Relaxed structures from a DFT study of SiFI2 adsorbed on Si-terminated PtSi(011) (axes b < a < c)

They can include metastable forms and reference structures, such as a clean host or a free molecule. Learned potentials proposed many of the starting structures, and made any amorphous part.

A slab (FI2Pt48Si49), relaxed in rev-vdW-DF2 with the first 48 atoms held:
100
Lattice="13.2958 0 0 -5.9615 11.8844 0 0 0 25" pbc="T T F"
Si 6.135 1.099 6
Si 12.101 1.52 6
Si 1.321 4.07 6
Si 7.286 4.491 6
Si -3.494 7.041 6
Si 2.472 7.462 6
Si 4.988 10.012 6
Si -2.342 10.433 6
Pt 3.877 0.831 6.859
Pt 8.06 2.352 6.859
Pt -0.938 3.802 6.859
Pt 3.245 5.323 6.859
Pt 7.544 6.773 6.859
Pt -1.569 8.294 6.859
Pt 2.729 9.744 6.859
Pt 6.912 11.265 6.859
Pt 10.164 0.376 7.21
Pt 1.167 1.826 7.21
Pt 5.35 3.347 7.21
Pt 9.648 4.797 7.21
Pt 0.535 6.318 7.21
Pt 4.834 7.768 7.21
Pt -4.279 9.289 7.21
Pt 0.019 10.739 7.21
Si 7.906 0.108 8.069
Si 10.422 2.658 8.069
Si 3.091 3.079 8.069
Si 5.607 5.629 8.069
Si -1.723 6.051 8.069
Si 0.793 8.601 8.069
Si 6.758 9.022 8.069
Si -4.021 11.572 8.069
Si 4.608 0.151 9.099
Si 7.124 2.701 9.099
Si -0.206 3.122 9.099
Si 2.31 5.672 9.099
Si 8.275 6.093 9.099
Si -2.505 8.643 9.099
Si 3.461 9.065 9.099
Si 5.977 11.615 9.099
Pt 0.567 0.984 9.958
Pt 4.866 2.433 9.958
Pt 9.049 3.955 9.958
Pt 0.051 5.405 9.958
Pt 4.234 6.926 9.958
Pt 8.533 8.376 9.958
Pt -0.58 9.897 9.958
Pt 3.719 11.347 9.958
Pt 6.955 0.468 10.263
Pt 11.174 1.968 10.26
Pt 2.131 3.452 10.265
Pt 6.357 4.933 10.283
Pt -2.677 6.417 10.267
Pt 1.546 7.912 10.268
Pt 5.805 9.384 10.265
Pt -3.27 10.874 10.266
Si 2.866 1.298 11.056
Si 8.944 1.64 11.124
Si -1.978 4.274 11.124
Si 4.121 4.629 11.115
Si 6.512 7.242 11.128
Si -0.687 7.581 11.123
Si 1.7 10.212 11.121
Si 7.791 10.545 11.121
Si -0.459 1.238 12.291
Si 5.567 1.635 12.267
Si 8.036 4.203 12.296
Si 0.705 4.633 12.281
Si 3.234 7.178 12.289
Si 9.179 7.598 12.297
Si -1.583 10.128 12.273
Si 4.383 10.571 12.289
Pt 1.538 2.435 12.998
Pt 10.014 5.415 13.047
Pt 0.901 6.939 13.048
Pt 5.211 8.391 13.041
Pt 0.4 11.335 13.047
Pt 3.598 0.424 13.145
Pt 10.531 0.987 13.06
Pt 5.712 3.932 13.101
Pt -3.916 9.892 13.096
Pt 7.842 1.903 13.21
Pt -1.25 3.414 13.209
Pt 3.015 4.899 13.197
Pt 7.224 6.367 13.214
Pt -1.805 7.859 13.201
Pt 2.431 9.346 13.205
Pt 6.695 10.83 13.226
Si 3.772 2.71 14.024
Si 1.333 0.197 14.06
Si 9.764 3.163 14.176
Si -1.003 5.711 14.166
Si 4.951 6.135 14.192
Si 7.472 8.66 14.179
Si 0.145 9.087 14.172
Si 2.667 11.63 14.176
Si 1.287 0.813 16.326
I 3.446 2.186 16.815
I -0.605 2.169 17.103
F -4.505 11.477 17.359

A slab (FI2Pt48Si49), relaxed in rev-vdW-DF2 with the first 48 atoms held:
100
Lattice="13.2958 0 0 -5.9615 11.8844 0 0 0 25" pbc="T T F"
Si 6.135 1.099 6
Si 12.101 1.52 6
Si 1.321 4.07 6
Si 7.286 4.491 6
Si -3.494 7.041 6
Si 2.472 7.462 6
Si 4.988 10.012 6
Si -2.342 10.433 6
Pt 3.877 0.831 6.859
Pt 8.06 2.352 6.859
Pt -0.938 3.802 6.859
Pt 3.245 5.323 6.859
Pt 7.544 6.773 6.859
Pt -1.569 8.294 6.859
Pt 2.729 9.744 6.859
Pt 6.912 11.265 6.859
Pt 10.164 0.376 7.21
Pt 1.167 1.826 7.21
Pt 5.35 3.347 7.21
Pt 9.648 4.797 7.21
Pt 0.535 6.318 7.21
Pt 4.834 7.768 7.21
Pt -4.279 9.289 7.21
Pt 0.019 10.739 7.21
Si 7.906 0.108 8.069
Si 10.422 2.658 8.069
Si 3.091 3.079 8.069
Si 5.607 5.629 8.069
Si -1.723 6.051 8.069
Si 0.793 8.601 8.069
Si 6.758 9.022 8.069
Si -4.021 11.572 8.069
Si 4.608 0.151 9.099
Si 7.124 2.701 9.099
Si -0.206 3.122 9.099
Si 2.31 5.672 9.099
Si 8.275 6.093 9.099
Si -2.505 8.643 9.099
Si 3.461 9.065 9.099
Si 5.977 11.615 9.099
Pt 0.567 0.984 9.958
Pt 4.866 2.433 9.958
Pt 9.049 3.955 9.958
Pt 0.051 5.405 9.958
Pt 4.234 6.926 9.958
Pt 8.533 8.376 9.958
Pt -0.58 9.897 9.958
Pt 3.719 11.347 9.958
Pt 6.957 0.469 10.258
Pt 11.174 1.966 10.264
Pt 2.124 3.451 10.263
Pt 6.359 4.935 10.282
Pt -2.675 6.417 10.268
Pt 1.546 7.91 10.265
Pt 5.806 9.384 10.263
Pt -3.274 10.878 10.268
Si 2.86 1.303 11.054
Si 8.944 1.639 11.125
Si -1.975 4.272 11.122
Si 4.119 4.626 11.112
Si 6.514 7.244 11.128
Si -0.684 7.578 11.125
Si 1.701 10.21 11.12
Si 7.788 10.548 11.13
Si -0.46 1.23 12.282
Si 5.556 1.629 12.276
Si 8.043 4.195 12.291
Si 0.719 4.618 12.276
Si 3.245 7.178 12.287
Si 9.194 7.586 12.298
Si -1.568 10.108 12.277
Si 4.393 10.568 12.296
Pt 1.539 2.423 13.031
Pt 10.026 5.399 13.046
Pt 0.917 6.917 13.043
Pt 0.409 11.33 13.038
Pt 3.589 0.407 13.125
Pt 10.533 0.987 13.064
Pt 5.709 3.929 13.079
Pt 5.221 8.389 13.05
Pt -3.903 9.881 13.062
Pt 7.843 1.904 13.211
Pt -1.234 3.407 13.204
Pt 3.025 4.896 13.207
Pt 7.235 6.358 13.206
Pt -1.788 7.833 13.21
Pt 2.438 9.337 13.201
Pt 6.701 10.827 13.246
Si 3.783 2.711 14.047
Si 1.336 0.186 14.051
Si 9.777 3.157 14.172
Si -0.989 5.69 14.173
Si 4.96 6.125 14.172
Si 7.479 8.648 14.194
Si 0.155 9.075 14.169
Si 2.668 11.624 14.177
Si 3.82 2.166 16.335
I 1.637 0.881 16.855
I 5.69 0.786 17.111
F 3.709 3.426 17.328

A slab (FI2Pt48Si49), relaxed in rev-vdW-DF2 with the first 48 atoms held:
100
Lattice="13.2958 0 0 -5.9615 11.8844 0 0 0 25" pbc="T T F"
Si 6.135 1.099 6
Si 12.101 1.52 6
Si 1.321 4.07 6
Si 7.286 4.491 6
Si -3.494 7.041 6
Si 2.472 7.462 6
Si 4.988 10.012 6
Si -2.342 10.433 6
Pt 3.877 0.831 6.859
Pt 8.06 2.352 6.859
Pt -0.938 3.802 6.859
Pt 3.245 5.323 6.859
Pt 7.544 6.773 6.859
Pt -1.569 8.294 6.859
Pt 2.729 9.744 6.859
Pt 6.912 11.265 6.859
Pt 10.164 0.376 7.21
Pt 1.167 1.826 7.21
Pt 5.35 3.347 7.21
Pt 9.648 4.797 7.21
Pt 0.535 6.318 7.21
Pt 4.834 7.768 7.21
Pt -4.279 9.289 7.21
Pt 0.019 10.739 7.21
Si 7.906 0.108 8.069
Si 10.422 2.658 8.069
Si 3.091 3.079 8.069
Si 5.607 5.629 8.069
Si -1.723 6.051 8.069
Si 0.793 8.601 8.069
Si 6.758 9.022 8.069
Si -4.021 11.572 8.069
Si 4.608 0.151 9.099
Si 7.124 2.701 9.099
Si -0.206 3.122 9.099
Si 2.31 5.672 9.099
Si 8.275 6.093 9.099
Si -2.505 8.643 9.099
Si 3.461 9.065 9.099
Si 5.977 11.615 9.099
Pt 0.567 0.984 9.958
Pt 4.866 2.433 9.958
Pt 9.049 3.955 9.958
Pt 0.051 5.405 9.958
Pt 4.234 6.926 9.958
Pt 8.533 8.376 9.958
Pt -0.58 9.897 9.958
Pt 3.719 11.347 9.958
Pt 6.95 0.473 10.266
Pt 11.174 1.972 10.268
Pt 2.138 3.441 10.268
Pt 6.371 4.932 10.264
Pt -2.679 6.415 10.264
Pt 1.541 7.914 10.258
Pt 5.803 9.386 10.275
Pt -3.27 10.883 10.264
Si 2.845 1.297 11.13
Si 8.942 1.64 11.12
Si -1.975 4.273 11.122
Si 4.128 4.615 11.08
Si 6.527 7.242 11.109
Si -0.691 7.584 11.119
Si 1.694 10.216 11.122
Si 7.796 10.557 11.127
Si -0.441 1.227 12.296
Si 5.528 1.641 12.289
Si 8.034 4.204 12.279
Si 0.69 4.62 12.28
Si 3.209 7.18 12.283
Si 9.2 7.603 12.286
Si -1.586 10.15 12.294
Si 4.382 10.562 12.288
Pt 10.526 0.989 13.047
Pt 1.528 2.435 13.045
Pt 10.009 5.406 13.042
Pt 0.892 6.93 13.041
Pt 5.709 3.953 13.062
Pt 5.2 8.361 13.054
Pt -3.907 9.91 13.055
Pt 0.397 11.349 13.055
Pt 3.572 0.437 13.226
Pt 7.828 1.917 13.199
Pt -1.255 3.403 13.207
Pt 3.004 4.873 13.153
Pt 7.257 6.387 13.207
Pt -1.802 7.849 13.198
Pt 2.423 9.351 13.206
Pt 6.678 10.813 13.203
Si 3.804 2.741 14.114
Si 4.964 6.104 14.066
Si 1.285 0.173 14.186
Si 9.764 3.153 14.171
Si -1.014 5.694 14.164
Si 7.481 8.666 14.16
Si 0.133 9.09 14.17
Si 2.669 11.647 14.164
Si 4.574 6.17 16.381
I 2.578 7.442 17.046
I 4.397 3.833 17.246
F 5.822 6.822 17.16

A slab (FI2Pt48Si49), relaxed in rev-vdW-DF2 with the first 48 atoms held:
100
Lattice="13.2958 0 0 -5.9615 11.8844 0 0 0 25" pbc="T T F"
Si 6.135 1.099 6
Si 12.101 1.52 6
Si 1.321 4.07 6
Si 7.286 4.491 6
Si -3.494 7.041 6
Si 2.472 7.462 6
Si 4.988 10.012 6
Si -2.342 10.433 6
Pt 3.877 0.831 6.859
Pt 8.06 2.352 6.859
Pt -0.938 3.802 6.859
Pt 3.245 5.323 6.859
Pt 7.544 6.773 6.859
Pt -1.569 8.294 6.859
Pt 2.729 9.744 6.859
Pt 6.912 11.265 6.859
Pt 10.164 0.376 7.21
Pt 1.167 1.826 7.21
Pt 5.35 3.347 7.21
Pt 9.648 4.797 7.21
Pt 0.535 6.318 7.21
Pt 4.834 7.768 7.21
Pt -4.279 9.289 7.21
Pt 0.019 10.739 7.21
Si 7.906 0.108 8.069
Si 10.422 2.658 8.069
Si 3.091 3.079 8.069
Si 5.607 5.629 8.069
Si -1.723 6.051 8.069
Si 0.793 8.601 8.069
Si 6.758 9.022 8.069
Si -4.021 11.572 8.069
Si 4.608 0.151 9.099
Si 7.124 2.701 9.099
Si -0.206 3.122 9.099
Si 2.31 5.672 9.099
Si 8.275 6.093 9.099
Si -2.505 8.643 9.099
Si 3.461 9.065 9.099
Si 5.977 11.615 9.099
Pt 0.567 0.984 9.958
Pt 4.866 2.433 9.958
Pt 9.049 3.955 9.958
Pt 0.051 5.405 9.958
Pt 4.234 6.926 9.958
Pt 8.533 8.376 9.958
Pt -0.58 9.897 9.958
Pt 3.719 11.347 9.958
Pt 6.95 0.475 10.266
Pt 11.173 1.972 10.269
Pt 2.138 3.441 10.265
Pt 6.37 4.932 10.268
Pt -2.678 6.415 10.266
Pt 1.542 7.914 10.262
Pt 5.805 9.388 10.27
Pt -3.27 10.882 10.265
Si 2.845 1.298 11.127
Si 8.94 1.641 11.122
Si -1.975 4.274 11.121
Si 4.13 4.609 11.089
Si 6.53 7.242 11.103
Si -0.688 7.583 11.121
Si 1.693 10.217 11.124
Si 7.796 10.559 11.125
Si -0.446 1.228 12.293
Si 5.519 1.65 12.293
Si 8.029 4.205 12.281
Si 0.693 4.622 12.28
Si 3.21 7.179 12.282
Si 9.204 7.599 12.285
Si -1.588 10.149 12.295
Si 4.377 10.567 12.284
Pt 10.519 0.994 13.05
Pt 1.526 2.435 13.038
Pt 10.01 5.405 13.045
Pt 5.201 8.368 13.03
Pt 5.704 3.954 13.085
Pt 0.898 6.928 13.054
Pt -3.909 9.907 13.059
Pt 0.393 11.353 13.051
Pt 3.566 0.435 13.219
Pt 7.823 1.922 13.2
Pt -1.254 3.405 13.206
Pt 3.006 4.871 13.161
Pt 7.256 6.387 13.205
Pt -1.797 7.848 13.201
Pt 2.423 9.351 13.209
Pt 6.675 10.82 13.199
Si 3.796 2.733 14.14
Si 4.969 6.119 14.064
Si 7.469 8.667 14.137
Si 1.282 0.178 14.187
Si 9.762 3.155 14.173
Si -1.012 5.693 14.167
Si 0.141 9.089 14.168
Si 2.662 11.648 14.162
Si 4.442 6.376 16.334
F 3.002 7.06 16.548
I 4.342 4.162 17.433
I 6.08 7.813 17.49

A slab (FI2Pt48Si49), relaxed in rev-vdW-DF2 with the first 48 atoms held:
100
Lattice="13.2958 0 0 -5.9615 11.8844 0 0 0 25" pbc="T T F"
Si 6.135 1.099 6
Si 12.101 1.52 6
Si 1.321 4.07 6
Si 7.286 4.491 6
Si -3.494 7.041 6
Si 2.472 7.462 6
Si 4.988 10.012 6
Si -2.342 10.433 6
Pt 3.877 0.831 6.859
Pt 8.06 2.352 6.859
Pt -0.938 3.802 6.859
Pt 3.245 5.323 6.859
Pt 7.544 6.773 6.859
Pt -1.569 8.294 6.859
Pt 2.729 9.744 6.859
Pt 6.912 11.265 6.859
Pt 10.164 0.376 7.21
Pt 1.167 1.826 7.21
Pt 5.35 3.347 7.21
Pt 9.648 4.797 7.21
Pt 0.535 6.318 7.21
Pt 4.834 7.768 7.21
Pt -4.279 9.289 7.21
Pt 0.019 10.739 7.21
Si 7.906 0.108 8.069
Si 10.422 2.658 8.069
Si 3.091 3.079 8.069
Si 5.607 5.629 8.069
Si -1.723 6.051 8.069
Si 0.793 8.601 8.069
Si 6.758 9.022 8.069
Si -4.021 11.572 8.069
Si 4.608 0.151 9.099
Si 7.124 2.701 9.099
Si -0.206 3.122 9.099
Si 2.31 5.672 9.099
Si 8.275 6.093 9.099
Si -2.505 8.643 9.099
Si 3.461 9.065 9.099
Si 5.977 11.615 9.099
Pt 0.567 0.984 9.958
Pt 4.866 2.433 9.958
Pt 9.049 3.955 9.958
Pt 0.051 5.405 9.958
Pt 4.234 6.926 9.958
Pt 8.533 8.376 9.958
Pt -0.58 9.897 9.958
Pt 3.719 11.347 9.958
Pt 6.957 0.475 10.266
Pt 11.177 1.963 10.259
Pt 2.145 3.435 10.264
Pt 6.35 4.942 10.27
Pt -2.679 6.42 10.278
Pt 1.551 7.913 10.252
Pt 5.81 9.386 10.274
Pt -3.267 10.879 10.253
Si 2.866 1.289 11.116
Si 8.951 1.637 11.123
Si -1.978 4.266 11.091
Si 6.517 7.239 11.12
Si -0.696 7.612 11.107
Si 1.706 10.214 11.118
Si 7.807 10.544 11.129
Si 4.11 4.626 11.184
Si -0.413 1.199 12.287
Si 5.566 1.644 12.273
Si 8.076 4.186 12.29
Si 0.774 4.574 12.251
Si 3.273 7.152 12.288
Si 9.24 7.592 12.278
Si -1.552 10.145 12.293
Si 4.41 10.541 12.295
Pt 10.556 0.97 13.031
Pt 1.576 2.401 13.016
Pt 0.919 6.92 12.963
Pt -3.878 9.902 13.043
Pt 0.431 11.344 13.048
Pt 5.736 3.966 13.06
Pt 10.048 5.388 13.1
Pt 5.249 8.347 13.051
Pt 3.613 0.423 13.205
Pt 7.856 1.902 13.206
Pt -1.23 3.379 13.157
Pt 7.318 6.367 13.184
Pt -1.771 7.875 13.228
Pt 2.45 9.325 13.187
Pt 6.708 10.8 13.213
Pt 3.016 4.899 13.413
Si -0.965 5.694 13.986
Si 1.322 0.161 14.172
Si 3.905 2.677 14.167
Si 9.794 3.123 14.173
Si 5.115 6.151 14.23
Si 7.534 8.663 14.198
Si 0.18 9.096 14.172
Si 2.694 11.624 14.175
Si 2.492 5.375 15.67
F 2.589 6.876 16.258
I -0.142 5.124 16.417
I 3.515 3.95 17.461
